Relaxed surfaces of WRu2Ir (Pmm2)

Miller indices refer to the conventional cell with roughly a = 2.8 Å, b = 4.4 Å, c = 4.7 Å. A slab's termination, or an adsorbate's site, needn't be the most stable one. Unless it was free, the lattice is the bulk crystal's, which may come from another functional.

A (010) slab (4 Ir, 8 Ru and 4 W atoms), relaxed in r2SCAN with the first 8 atoms held:
16
Lattice="2.7503 0 0 0 4.7347 0 0 0 30.004" pbc="T T F"
Ir 1.375 0.796 11.731
Ru 0 3.134 11.731
Ru 1.375 2.414 13.912
W 0 4.704 13.912
Ir 1.375 0.796 16.092
Ru 0 3.134 16.092
Ru 1.375 2.414 18.273
W 0 4.704 18.273
Ir 1.375 0.756 7.46
Ru 0 3.148 7.473
Ru 1.375 2.404 9.515
W 0 4.698 9.541
Ir 1.375 0.791 20.455
Ru 0 3.147 20.497
Ru 1.375 2.411 22.601
W 0 4.723 22.557

A (001) slab (3 Ir, 6 Ru and 3 W atoms), relaxed in r2SCAN with the first 4 atoms held:
12
Lattice="2.7503 0 0 0 4.3612 0 0 0 27.3266" pbc="T T F"
Ir 1.375 2.181 12.105
W 0 0 12.931
Ru 0 2.181 14.502
Ru 1.375 0 15.222
Ir 1.375 2.181 7.441
W 0 0 8.203
Ru 0 2.181 9.769
Ru 1.375 0 10.482
Ir 1.375 2.181 16.848
W 0 0 17.669
Ru 0 2.181 19.218
Ru 1.375 0 19.864

A (101) slab (7 Ir, 14 Ru and 7 W atoms), relaxed in r2SCAN with the first 12 atoms held:
28
Lattice="4.3612 0 0 0 5.4755 0 0 0 29.8364" pbc="T T F"
Ru 0 4.029 12.126
W 0 1.357 12.165
Ir 2.181 5.427 12.939
Ru 2.181 2.716 12.954
Ru 0 2.647 14.504
W 0 5.451 14.543
Ru 2.181 1.334 15.332
Ir 2.181 4.046 15.317
Ru 0 1.266 16.883
W 0 4.07 16.921
Ir 2.181 2.665 17.695
Ru 2.181 5.428 17.71
Ru 0 1.301 7.469
W 0 4.112 7.506
Ir 2.181 2.77 8.167
Ru 2.181 5.469 8.234
W 0 2.736 9.764
Ru 0 5.387 9.754
Ir 2.181 1.317 10.558
Ru 2.181 4.086 10.552
W 0 2.707 19.307
Ru 0 5.386 19.262
Ir 2.181 1.304 20.06
Ru 2.181 4.064 20.093
W 0 1.257 21.659
Ru 0 3.931 21.667
Ru 2.181 2.699 22.344
Ir 2.181 5.384 22.35

A (111) slab (7 Ir, 14 Ru and 7 W atoms), relaxed in r2SCAN with the first 12 atoms held:
28
Lattice="5.1559 0 0 1.467 5.2753 0 0 0 27.6319" pbc="T T F"
Ir 3.333 0.457 11.546
Ru 4.066 3.122 11.559
W 0.755 1.199 11.91
Ru 1.488 3.768 11.877
Ru 2.599 2.096 13.647
Ir 3.333 4.707 13.634
W 4.444 0.173 13.998
Ru 5.177 2.742 13.964
Ru 1.132 1.07 15.735
Ir 1.866 3.681 15.722
Ru 3.71 1.716 16.052
W 4.444 4.422 16.086
Ir 1.18 2.53 7.464
Ru 1.855 5.096 7.492
Ru 2.872 0.54 7.737
W 3.786 3.268 7.738
Ir 4.781 1.488 9.452
Ru 5.53 4.16 9.469
W 2.218 2.242 9.786
Ru 2.948 4.787 9.751
Ir 5.583 2.663 17.83
Ru 4.828 0.042 17.86
Ru 2.242 0.705 18.145
W 2.986 3.413 18.182
Ir 4.06 1.636 19.845
Ru 4.857 4.311 19.847
W 1.489 2.329 20.146
Ru 2.215 4.926 20.174
